Relaxed structures from a DFT study of Ge on N's site at the I1 stacking fault on (0001) in AlN (P63mc)

They can include metastable forms and reference structures, such as a clean host or a free molecule. Learned potentials proposed many of the starting structures, and made any amorphous part.

A guest at one site (Al132GeN131, charge -1), relaxed in r2SCAN:
264
Lattice="9.3213 -5.3817 0 0 10.7633 0 -1.5536 0.8969 27.4203" pbc="T T T"
N 4.66 -2.69 1.859
N 7.768 -2.691 1.86
N 0.001 0 1.861
N 3.107 0 1.861
N 6.214 0 1.859
N 1.554 2.69 1.861
N 4.66 2.69 1.861
N 7.769 2.691 1.858
N 0 5.381 1.859
N 3.108 5.381 1.858
N 6.215 5.382 1.859
N 1.554 8.073 1.861
Al 6.214 -1.794 2.448
Al 7.768 0.897 2.449
Al 6.215 3.588 2.448
Al 1.554 6.278 2.448
Al 4.661 6.279 2.449
Al 7.768 -4.485 2.451
Al 3.108 -1.794 2.452
Al 1.554 0.897 2.454
Al 4.661 0.896 2.452
Al 0.001 3.588 2.451
Al 3.107 3.588 2.452
Al 0 8.97 2.452
N 7.768 -4.486 4.345
N 3.108 -1.794 4.346
N 6.214 -1.793 4.339
N 1.554 0.897 4.348
N 4.661 0.896 4.346
N 7.768 0.897 4.34
N 0.001 3.588 4.345
N 3.107 3.588 4.345
N 6.215 3.588 4.339
N 1.554 6.278 4.339
N 4.661 6.279 4.34
N -0.001 8.97 4.345
Al 4.664 -2.692 4.938
Al 7.766 -2.69 4.935
Al 0 0 4.942
Al 3.108 0 4.943
Al 6.217 -0.002 4.938
Al 1.554 2.691 4.942
Al 4.664 2.692 4.935
Al 7.766 2.689 4.938
Al 0.001 5.385 4.938
Al 3.107 5.385 4.938
Al 6.212 5.38 4.938
Al 1.554 8.07 4.935
N 4.666 -2.694 6.827
N 7.763 -2.688 6.821
N 3.109 -0.001 6.837
N 6.22 -0.003 6.827
N 1.554 2.693 6.837
N 4.666 2.694 6.821
N 7.764 2.688 6.827
N 0 5.387 6.827
N 3.108 5.387 6.827
N 6.21 5.379 6.827
N 1.554 8.067 6.821
N -0.001 10.762 6.837
Al 7.758 -4.479 7.419
Al 6.214 -1.793 7.436
Al 1.554 0.897 7.433
Al 4.671 0.902 7.419
Al 7.768 0.897 7.437
Al -0.01 3.594 7.419
Al 3.117 3.594 7.419
Al 6.216 3.588 7.436
Al 1.554 6.277 7.436
Al 4.661 6.279 7.437
Al 0 8.958 7.419
Al 3.108 8.958 7.419
N 7.749 -4.474 9.3
N 6.211 -1.792 9.328
N 1.554 0.897 9.335
N 4.68 0.908 9.3
N 7.768 0.897 9.329
N -0.018 3.599 9.3
N 3.126 3.599 9.3
N 6.218 3.59 9.328
N 1.554 6.275 9.328
N 4.661 6.279 9.329
N 0 8.947 9.3
N 3.108 8.947 9.3
Al 7.766 -2.69 9.933
Al 3.145 -0.022 9.869
Al 6.216 0.001 9.937
Al 1.554 2.734 9.869
Al 4.663 2.692 9.933
Al 7.768 2.689 9.937
Al -0.001 5.383 9.937
Al 3.109 5.383 9.937
Al 6.213 5.383 9.937
Al 1.554 8.07 9.933
Al 4.661 8.07 9.937
Al -0.037 10.742 9.869
N 3.169 -0.036 11.726
N 1.554 2.762 11.726
N -0.061 10.728 11.726
N 4.665 -2.694 11.828
N 7.769 -2.691 11.831
N 6.219 -0.002 11.828
N 4.66 2.69 11.831
N 7.765 2.688 11.828
N 0 5.386 11.828
N 3.108 5.386 11.828
N 6.21 5.38 11.828
N 1.554 8.074 11.831
Al 1.554 0.897 12.104
Al 7.773 -4.486 12.441
Al 3.106 -1.789 12.441
Al 6.212 -1.793 12.439
Al 4.656 0.896 12.441
Al 7.768 0.897 12.43
Al 0.004 3.584 12.441
Al 3.104 3.584 12.441
Al 6.217 3.589 12.439
Al 1.554 6.276 12.439
Al 4.661 6.279 12.43
Al 0.002 8.974 12.441
Ge 1.554 0.897 14.335
N 7.768 0.897 14.336
N 4.661 6.279 14.336
N 6.191 -1.78 14.356
N 4.785 0.908 14.354
N 6.238 3.601 14.356
N -0.071 3.689 14.354
N 3.179 3.689 14.354
N 1.554 6.251 14.356
N 7.645 6.289 14.354
N -0.052 8.857 14.354
N 3.16 8.857 14.354
Al 4.632 -0.88 14.964
Al 7.715 -0.851 14.96
Al 6.281 1.816 14.96
Al -0.252 1.94 15.042
Al 3.36 1.94 15.042
Al 1.554 4.451 14.964
Al 4.714 4.531 14.96
Al 7.797 4.501 14.964
Al -0.013 7.106 14.96
Al 3.121 7.106 14.96
Al 6.148 7.198 14.96
Al 1.554 9.574 15.042
N 4.653 -0.892 16.875
N 7.748 -0.881 16.871
N -0.09 1.846 16.943
N 3.198 1.846 16.943
N 6.238 1.803 16.871
N 1.554 4.475 16.875
N 4.681 4.5 16.871
N 7.776 4.489 16.875
N -0.003 7.15 16.871
N 3.111 7.15 16.871
N 6.191 7.185 16.871
N 1.554 9.762 16.943
Al 1.554 0.897 17.255
Al 6.207 -1.79 17.455
Al 4.694 0.897 17.483
Al 7.768 0.897 17.468
Al -0.016 3.616 17.483
Al 3.124 3.616 17.483
Al 6.222 3.592 17.456
Al 1.554 6.27 17.456
Al 4.661 6.279 17.468
Al 7.735 6.278 17.483
Al -0.016 8.941 17.483
Al 3.124 8.941 17.483
N 1.554 0.897 19.278
N 6.218 -1.796 19.361
N 4.679 0.888 19.378
N 7.768 0.897 19.369
N -0.001 3.608 19.378
N 3.109 3.608 19.378
N 6.211 3.586 19.361
N 1.554 6.282 19.361
N 4.661 6.279 19.369
N 7.75 6.27 19.378
N -0.016 8.958 19.378
N 3.124 8.958 19.378
Al 1.554 -0.883 19.893
Al 0.013 1.787 19.893
Al 3.095 1.787 19.893
Al 6.211 -3.586 19.951
Al 4.668 -0.901 19.951
Al 7.765 -0.895 19.951
Al 6.218 1.796 19.951
Al 1.554 4.492 19.951
Al 4.665 4.486 19.951
Al 7.762 4.481 19.951
Al 0.001 7.172 19.951
Al 3.107 7.172 19.951
N 6.212 -3.585 21.849
N 1.554 -0.894 21.816
N 4.663 -0.898 21.848
N 7.765 -0.896 21.849
N 0.003 1.792 21.816
N 3.105 1.792 21.816
N 6.217 1.797 21.849
N 1.554 4.487 21.848
N 4.665 4.485 21.849
N 7.766 4.483 21.848
N 0.001 7.172 21.849
N 3.106 7.172 21.849
Al 7.774 -4.482 22.411
Al 3.102 -1.791 22.411
Al 6.213 -1.793 22.429
Al 1.554 0.897 22.402
Al 4.656 0.9 22.411
Al 7.768 0.897 22.428
Al 0 3.581 22.411
Al 3.107 3.582 22.411
Al 6.216 3.588 22.429
Al 1.554 6.277 22.429
Al 4.661 6.279 22.428
Al 0.006 8.973 22.411
N 7.77 -4.483 24.315
N 3.105 -1.793 24.315
N 6.214 -1.794 24.326
N 1.554 0.897 24.308
N 4.659 0.898 24.315
N 7.768 0.897 24.325
N 0 3.585 24.315
N 3.108 3.585 24.315
N 6.215 3.588 24.326
N 1.554 6.278 24.326
N 4.661 6.279 24.325
N 0.003 8.97 24.315
Al 6.217 -3.589 24.903
Al 1.554 -0.895 24.898
Al 4.659 -0.896 24.899
Al 7.77 -0.899 24.903
Al 0.002 1.793 24.899
Al 3.105 1.793 24.898
Al 6.213 1.793 24.902
Al 1.554 4.482 24.899
Al 4.659 4.483 24.903
Al 7.771 4.486 24.899
Al 0.001 7.178 24.903
Al 3.107 7.178 24.902
N 6.216 -3.589 26.8
N 1.554 -0.896 26.797
N 4.66 -0.897 26.798
N 7.77 -0.898 26.8
N 0.001 1.793 26.797
N 3.106 1.793 26.797
N 6.214 1.793 26.799
N 1.554 4.483 26.798
N 4.66 4.484 26.8
N 7.769 4.486 26.798
N 0 7.177 26.8
N 3.108 7.177 26.799
Al 3.107 -1.793 27.384
Al 6.215 -1.794 27.384
Al -1.552 0.897 27.386
Al 1.554 0.897 27.386
Al 4.66 0.897 27.384
Al 7.768 0.897 27.384
Al 0.001 3.587 27.386
Al 3.107 3.587 27.386
Al 6.215 3.588 27.383
Al 1.554 6.278 27.383
Al 4.661 6.279 27.384
Al 0.001 8.971 27.386

A guest at one site (Al132GeN131, charge -1), relaxed in r2SCAN:
264
Lattice="9.3213 -5.3817 0 0 10.7633 0 -1.5536 0.8969 27.4203" pbc="T T T"
N 4.661 -2.692 1.849
N 6.215 -0.001 1.847
N 7.768 2.69 1.849
N 6.214 5.38 1.847
N 1.554 8.072 1.847
N 7.767 -2.691 1.853
N 3.107 -0.002 1.854
N 1.554 2.69 1.857
N 4.662 2.691 1.854
N -0.001 5.381 1.853
N 3.109 5.381 1.853
N 0.001 10.761 1.853
Al 6.212 -1.793 2.447
Al 1.554 0.895 2.45
Al 4.664 0.895 2.443
Al 7.765 0.898 2.447
Al -0.001 3.588 2.45
Al 3.109 3.588 2.45
Al 6.218 3.589 2.447
Al 1.554 6.28 2.443
Al 4.664 6.279 2.447
Al 7.766 6.276 2.443
Al 0.001 8.965 2.447
Al 3.107 8.965 2.447
N 6.209 -1.791 4.335
N 1.554 0.893 4.342
N 4.666 0.893 4.328
N 7.762 0.899 4.335
N -0.002 3.589 4.342
N 3.111 3.589 4.342
N 6.22 3.591 4.335
N 1.554 6.283 4.328
N 4.667 6.281 4.335
N 7.764 6.275 4.328
N 0.001 8.962 4.335
N 3.107 8.962 4.335
Al 4.661 -2.692 4.945
Al 7.757 -2.697 4.926
Al 3.118 -0.008 4.926
Al 6.214 0 4.945
Al 1.554 2.69 4.933
Al 4.673 2.684 4.926
Al 7.768 2.69 4.945
Al 0 5.393 4.926
Al 3.109 5.393 4.926
Al 6.216 5.381 4.945
Al 1.554 8.071 4.945
Al -0.01 10.755 4.926
N 4.661 -2.692 6.835
N 7.747 -2.702 6.805
N 3.127 -0.014 6.805
N 6.214 0 6.838
N 1.554 2.69 6.829
N 4.682 2.68 6.805
N 7.768 2.69 6.835
N -0.001 5.404 6.805
N 3.11 5.404 6.805
N 6.216 5.381 6.838
N 1.554 8.07 6.838
N -0.019 10.749 6.805
Al 7.772 -4.483 7.444
Al 6.212 -1.794 7.443
Al 1.554 0.856 7.366
Al 4.657 0.898 7.444
Al 7.766 0.898 7.443
Al -0.034 3.607 7.366
Al 3.143 3.607 7.366
Al 6.218 3.588 7.443
Al 1.554 6.273 7.444
Al 4.664 6.28 7.443
Al 0 8.965 7.443
Al 3.109 8.965 7.443
N 1.554 0.827 9.217
N -0.059 3.621 9.217
N 3.167 3.621 9.217
N 7.787 -4.475 9.347
N 6.205 -1.786 9.334
N 4.642 0.907 9.347
N 7.756 0.9 9.334
N 6.224 3.596 9.334
N 1.554 6.256 9.347
N 4.674 6.282 9.334
N 0.003 8.956 9.334
N 3.105 8.956 9.334
Al 1.554 2.69 9.619
Al 4.661 -2.692 9.939
Al 7.777 -2.669 9.947
Al 0.024 -0.005 9.947
Al 3.084 -0.005 9.947
Al 6.199 0.008 9.942
Al 4.653 2.712 9.947
Al 7.768 2.69 9.939
Al -0.015 5.362 9.947
Al 3.123 5.362 9.947
Al 6.23 5.39 9.942
Al 1.554 8.054 9.942
N 4.661 -2.692 11.838
N 7.651 -2.657 11.85
N 3.136 -0.12 11.85
N 6.174 0.023 11.844
N 4.779 2.725 11.85
N 7.768 2.69 11.838
N 6.256 5.404 11.844
N -0.088 5.465 11.85
N 3.197 5.465 11.85
N 1.554 8.024 11.844
N -0.028 10.643 11.85
Ge 1.554 2.69 11.855
Al 7.818 -4.457 12.427
Al 6.147 -1.758 12.444
Al 4.611 0.925 12.427
Al 7.702 0.936 12.444
Al 6.282 3.624 12.444
Al 1.554 6.22 12.427
Al 4.727 6.318 12.444
Al -0.001 8.891 12.444
Al 3.109 8.891 12.444
Al 1.554 0.616 12.576
Al -0.242 3.727 12.576
Al 3.35 3.727 12.576
N 7.785 -4.476 14.354
N 6.189 -1.773 14.37
N 4.645 0.906 14.354
N 7.736 0.907 14.37
N 6.241 3.609 14.37
N 1.554 6.259 14.354
N 4.694 6.289 14.37
N 0.007 8.935 14.37
N 3.101 8.935 14.37
N 1.554 0.805 14.49
N -0.078 3.632 14.49
N 3.186 3.632 14.49
Al 6.236 -3.568 14.96
Al 4.633 -0.89 14.96
Al 7.709 -0.864 15.025
Al 0.011 1.799 14.955
Al 3.098 1.799 14.955
Al 6.194 1.813 14.96
Al 1.554 4.472 14.955
Al 4.721 4.518 15.025
Al 7.796 4.491 14.96
Al -0.007 7.146 14.96
Al 3.115 7.147 14.96
Al 1.554 9.797 15.025
N 6.223 -3.579 16.867
N 4.649 -0.896 16.868
N 7.738 -0.88 16.911
N 0 1.792 16.872
N 3.109 1.792 16.872
N 6.207 1.803 16.868
N 1.554 4.485 16.872
N 4.692 4.501 16.911
N 7.781 4.486 16.868
N -0.004 7.163 16.867
N 3.112 7.163 16.868
N 1.554 9.83 16.911
Al 7.775 -4.482 17.449
Al 1.554 0.888 17.432
Al 4.655 0.9 17.449
Al -0.006 3.591 17.432
Al 3.115 3.591 17.432
Al 1.554 6.27 17.449
Al 6.199 -1.791 17.463
Al 7.757 0.907 17.463
Al 6.23 3.591 17.463
Al 4.672 6.289 17.463
Al -0.004 8.953 17.463
Al 3.112 8.953 17.463
N 1.554 0.893 19.344
N -0.002 3.588 19.344
N 3.11 3.588 19.344
N 6.208 -1.796 19.36
N 4.663 0.895 19.352
N 7.766 0.902 19.36
N 6.221 3.586 19.361
N 1.554 6.28 19.352
N 4.663 6.284 19.36
N 7.767 6.277 19.352
N -0.004 8.963 19.36
N 3.112 8.963 19.361
Al 6.217 -3.588 19.939
Al 1.554 -0.898 19.926
Al 4.66 -0.896 19.939
Al 7.768 -0.898 19.926
Al 0.003 1.794 19.922
Al 3.106 1.794 19.922
Al 6.213 1.794 19.939
Al 1.554 4.481 19.922
Al 4.662 4.484 19.926
Al 7.77 4.485 19.939
Al 0.001 7.172 19.939
Al 3.107 7.172 19.939
N 6.216 -3.589 21.836
N 1.554 -0.898 21.828
N 4.661 -0.897 21.836
N 7.768 -0.898 21.828
N 0.001 1.793 21.825
N 3.107 1.793 21.825
N 6.214 1.793 21.836
N 1.554 4.483 21.825
N 4.661 4.484 21.828
N 7.769 4.485 21.836
N 0.001 7.173 21.836
N 3.107 7.173 21.836
Al 7.771 -4.484 22.415
Al 6.216 -1.794 22.414
Al 1.554 0.897 22.409
Al 4.659 0.898 22.415
Al 7.768 0.895 22.414
Al 0.001 3.587 22.409
Al 3.107 3.587 22.409
Al 6.214 3.588 22.414
Al 1.554 6.275 22.415
Al 4.662 6.277 22.414
Al 0.002 8.968 22.414
Al 3.106 8.969 22.414
N 7.77 -4.485 24.311
N 3.107 -1.795 24.31
N 6.215 -1.794 24.311
N 1.554 0.897 24.307
N 4.66 0.897 24.311
N 7.768 0.895 24.311
N 0.001 3.587 24.308
N 3.107 3.587 24.307
N 6.215 3.587 24.31
N 1.554 6.276 24.311
N 4.662 6.277 24.311
N 0.001 8.968 24.311
Al 6.216 -3.588 24.896
Al 1.554 -0.897 24.895
Al 4.661 -0.898 24.895
Al 7.769 -0.898 24.897
Al 0.002 1.794 24.896
Al 3.107 1.794 24.896
Al 6.215 1.793 24.895
Al 1.554 4.483 24.896
Al 4.66 4.483 24.895
Al 7.769 4.484 24.895
Al 0.001 7.174 24.896
Al 3.107 7.174 24.895
N 6.215 -3.588 26.791
N 1.554 -0.897 26.789
N 4.662 -0.898 26.789
N 7.769 -0.898 26.792
N 0.001 1.794 26.791
N 3.107 1.793 26.79
N 6.215 1.793 26.789
N 1.554 4.483 26.791
N 4.661 4.483 26.789
N 7.768 4.484 26.789
N 0.001 7.174 26.791
N 3.107 7.175 26.789
Al 7.769 -4.486 27.381
Al 3.108 -1.795 27.379
Al 6.215 -1.794 27.381
Al 1.554 0.896 27.382
Al 4.662 0.896 27.378
Al 7.768 0.896 27.381
Al 0.001 3.587 27.384
Al 3.108 3.587 27.382
Al 6.215 3.587 27.379
Al 1.555 6.277 27.381
Al 4.661 6.277 27.378
Al 0.001 8.969 27.378

A guest at one site (Al132GeN131, charge -1), relaxed in r2SCAN:
264
Lattice="9.3213 -5.3817 0 0 10.7633 0 -1.5536 0.8969 27.4203" pbc="T T T"
N 7.769 -2.693 1.878
N 0.001 0 1.877
N 3.106 -0.001 1.876
N 6.213 -0.001 1.879
N 1.553 2.688 1.877
N 4.659 2.689 1.877
N 7.769 2.69 1.879
N -0.001 5.379 1.88
N 3.107 5.379 1.879
N 6.215 5.381 1.88
N 1.553 8.072 1.877
N 4.659 8.072 1.879
Al 7.768 -4.486 2.466
Al 3.106 -1.794 2.464
Al 6.214 -1.795 2.463
Al 1.553 0.896 2.466
Al 4.659 0.896 2.464
Al 7.768 0.896 2.464
Al 0 3.586 2.466
Al 3.106 3.585 2.464
Al 6.214 3.586 2.463
Al 1.553 6.278 2.463
Al 4.66 6.277 2.464
Al 0 8.969 2.464
N 3.107 -1.795 4.358
N 6.214 -1.796 4.358
N 1.554 0.895 4.361
N 4.66 0.895 4.358
N 7.768 0.896 4.359
N 0 3.586 4.361
N 3.106 3.586 4.359
N 6.213 3.586 4.358
N 1.553 6.278 4.358
N 4.66 6.277 4.359
N 7.768 6.277 4.361
N 0 8.969 4.359
Al 6.214 -0.001 4.948
Al 4.66 2.689 4.949
Al 7.767 2.69 4.948
Al 3.106 5.38 4.948
Al 1.553 8.071 4.949
Al 4.66 8.071 4.948
Al 7.767 -2.692 4.951
Al 3.108 -0.002 4.952
Al 1.554 2.69 4.951
Al 0 5.382 4.951
Al 6.213 5.379 4.951
Al 0 10.761 4.951
N 7.766 -2.692 6.844
N 3.109 -0.003 6.844
N 6.214 -0.001 6.839
N 1.554 2.69 6.844
N 4.66 2.689 6.84
N 7.767 2.69 6.839
N 0 5.383 6.844
N 3.106 5.38 6.839
N 6.211 5.379 6.844
N 1.554 8.072 6.84
N 4.661 8.071 6.839
N 0 10.761 6.844
Al 6.211 -1.793 7.437
Al 1.555 0.894 7.435
Al 4.664 0.897 7.438
Al 7.765 0.898 7.437
Al 0 3.589 7.435
Al 3.11 3.588 7.437
Al 6.213 3.583 7.438
Al 1.556 6.28 7.438
Al 4.657 6.278 7.437
Al 7.765 6.276 7.435
Al 0 8.964 7.437
Al 3.108 8.964 7.438
N 6.209 -1.792 9.326
N 1.558 0.893 9.324
N 4.668 0.897 9.327
N 7.762 0.901 9.326
N 0 3.592 9.324
N 3.112 3.59 9.326
N 6.212 3.579 9.327
N 1.558 6.283 9.327
N 4.653 6.279 9.326
N 7.762 6.274 9.324
N 0 8.962 9.326
N 3.109 8.961 9.327
Al 7.763 -2.69 9.912
Al 3.12 -0.009 9.913
Al 6.217 -0.001 9.938
Al 1.558 2.692 9.913
Al 4.659 2.687 9.938
Al 7.766 2.692 9.938
Al 0 5.395 9.913
Al 3.104 5.38 9.938
Al 6.201 5.373 9.913
Al 1.554 8.074 9.938
Al 4.662 8.069 9.938
Al 0 10.757 9.913
N 7.765 -2.691 11.794
N 3.135 -0.018 11.791
N 6.224 -0.005 11.832
N 1.555 2.691 11.794
N 4.653 2.683 11.832
N 7.766 2.7 11.832
N 0 5.413 11.791
N 3.097 5.377 11.832
N 6.185 5.364 11.791
N 1.555 8.081 11.832
N 4.668 8.064 11.832
N 0 10.76 11.794
Al 3.117 -1.795 12.434
Al 6.225 -1.802 12.44
Al 1.582 0.879 12.354
Al 4.665 0.887 12.434
Al 7.773 0.904 12.434
Al 0 3.619 12.354
Al 3.095 3.58 12.44
Al 6.204 3.587 12.434
Al 1.548 6.286 12.434
Al 4.655 6.268 12.434
Al 7.739 6.261 12.354
Al 0 8.981 12.44
N 1.605 0.866 14.219
N 0 3.646 14.219
N 7.716 6.248 14.219
N 3.123 -1.796 14.337
N 4.669 0.882 14.337
N 7.774 0.911 14.337
N 6.197 3.585 14.337
N 1.546 6.292 14.337
N 4.651 6.264 14.337
N 6.232 -1.806 14.353
N 3.088 3.576 14.353
N 0 8.99 14.353
Al 0 1.793 14.667
Al 6.214 1.793 14.949
Al 3.107 7.174 14.948
Al 1.567 -0.881 14.956
Al 4.678 -0.908 14.963
Al 7.789 -0.894 14.956
Al 3.099 1.772 14.956
Al 1.531 4.487 14.956
Al 4.643 4.473 14.963
Al 7.753 4.501 14.956
Al 0 7.195 14.963
Al 6.222 7.153 14.956
N 6.214 1.793 16.844
N 3.107 7.174 16.844
N 4.697 -0.919 16.867
N 7.733 -0.78 16.859
Ge 0 1.793 16.891
N 3.226 1.763 16.859
N 7.682 4.395 16.859
N 4.623 4.462 16.867
N 1.587 4.602 16.859
N 6.094 7.145 16.859
N 0 7.217 16.867
N 1.638 9.776 16.859
Al 6.261 -1.822 17.451
Al 4.73 0.866 17.458
Al 7.758 0.971 17.458
Al 6.153 3.541 17.458
Al 3.059 3.559 17.451
Al 4.59 6.248 17.458
Al 1.562 6.353 17.458
Al 3.167 8.923 17.458
Al -0.001 9.023 17.451
Al 1.809 0.748 17.569
Al 0 3.882 17.569
Al 7.512 6.13 17.569
N 6.226 -1.802 19.369
N 4.685 0.886 19.37
N 7.764 0.922 19.37
N 3.094 3.579 19.369
N 6.193 3.57 19.37
N 1.557 6.304 19.37
N 4.636 6.267 19.37
N 0 8.983 19.369
N 3.128 8.952 19.37
N 1.647 0.842 19.462
N 0 3.694 19.462
N 7.674 6.224 19.462
Al -0.001 1.793 19.771
Al 4.67 -0.904 19.953
Al 7.748 -0.867 19.989
Al 3.143 1.794 19.989
Al 6.214 1.793 19.968
Al 1.573 4.515 19.989
Al 4.65 4.478 19.953
Al 7.75 4.451 19.989
Al 0 7.186 19.953
Al 3.107 7.174 19.968
Al 6.177 7.176 19.989
Al 1.57 9.833 19.989
N -0.001 1.793 21.785
N 4.658 -0.897 21.86
N 7.749 -0.886 21.882
N 3.127 1.803 21.882
N 6.214 1.793 21.868
N 1.572 4.496 21.882
N 4.663 4.485 21.86
N 7.766 4.461 21.882
N 0 7.172 21.86
N 3.107 7.174 21.868
N 6.194 7.184 21.882
N 1.554 9.843 21.882
Al 7.778 -4.48 22.395
Al 1.542 0.902 22.395
Al 0 3.574 22.395
Al 3.112 -1.797 22.452
Al 6.206 -1.791 22.455
Al 4.665 0.893 22.452
Al 7.768 0.901 22.452
Al 3.114 3.591 22.455
Al 6.209 3.584 22.452
Al 1.553 6.283 22.452
Al 4.656 6.274 22.452
Al 0 8.959 22.455
N 7.77 -4.485 24.317
N 3.111 -1.796 24.35
N 1.551 0.897 24.317
N 4.663 0.892 24.35
N 7.769 0.9 24.35
N 0 3.584 24.317
N 6.209 3.586 24.35
N 1.552 6.282 24.35
N 4.657 6.274 24.35
N 6.211 -1.794 24.351
N 3.109 3.588 24.351
N 0 8.965 24.351
Al 1.553 -0.892 24.912
Al 4.662 -0.899 24.932
Al 7.773 -0.901 24.912
Al 0 1.793 24.902
Al 3.102 1.789 24.912
Al 6.214 1.793 24.929
Al 1.548 4.481 24.912
Al 4.659 4.483 24.931
Al 7.767 4.49 24.912
Al 0 7.176 24.931
Al 3.107 7.174 24.929
Al 6.219 7.171 24.912
N 1.554 -0.896 26.815
N 4.661 -0.898 26.827
N 7.77 -0.899 26.815
N 0 1.793 26.808
N 3.105 1.791 26.815
N 6.214 1.793 26.825
N 1.551 4.483 26.815
N 4.66 4.483 26.827
N 7.767 4.486 26.815
N 0 7.175 26.827
N 3.107 7.174 26.825
N 6.216 7.173 26.815
Al 6.217 -1.797 27.4
Al -1.552 0.897 27.399
Al 1.551 0.897 27.398
Al 4.658 0.897 27.403
Al 7.768 0.893 27.403
Al -0.001 3.584 27.399
Al 3.104 3.585 27.399
Al 6.216 3.588 27.403
Al 1.553 6.275 27.403
Al 4.662 6.278 27.403
Al 0 8.971 27.399
Al 3.105 8.969 27.403
